Relaxed surfaces of NaBiO3 (R-3)

Miller indices refer to the conventional cell with roughly a = 5.6 Å, c = 15.9 Å. A slab's termination, or an adsorbate's site, needn't be the most stable one. Unless it was free, the lattice is the bulk crystal's, which may come from another functional.

A (0001) slab (8 Bi, 8 Na and 24 O atoms), relaxed in r2SCAN with the first 12 atoms held:
40
Lattice="5.5864 0 0 -2.7932 4.838 0 0 0 35.1365" pbc="T T F"
Bi 2.793 1.613 14.76
Bi 0 0 15.077
O 1.807 0.259 16.104
O 4.458 1.435 16.104
O 2.115 3.144 16.104
Na 0 3.225 17.127
Na 2.793 1.613 18.01
O 0.679 1.694 19.032
O -1.665 3.403 19.032
O 0.987 4.578 19.032
Bi 0 0 20.06
Bi 0 3.225 20.377
Na 0 0 7.684
O 3.467 0.036 8.41
O 1.091 1.817 8.41
O 3.822 2.984 8.41
Bi 0 3.225 9.506
Bi 2.793 1.613 9.672
O -1.011 1.849 10.78
O 1.697 3.038 10.78
O -0.686 4.789 10.78
Na 0 0 11.822
Na 0 3.225 12.724
O 3.921 0.176 13.734
O 0.985 1.355 13.734
O 3.474 3.307 13.734
O -0.681 1.531 21.403
O 1.808 3.483 21.403
O -1.127 4.662 21.403
Na 2.793 1.613 22.413
Na 0 0 23.314
O 3.48 0.049 24.357
O 1.096 1.8 24.357
O 3.804 2.989 24.357
Bi 0 3.225 25.465
Bi 2.793 1.613 25.631
O -1.028 1.854 26.727
O 1.702 3.021 26.727
O -0.674 4.802 26.727
Na 0 0 27.453
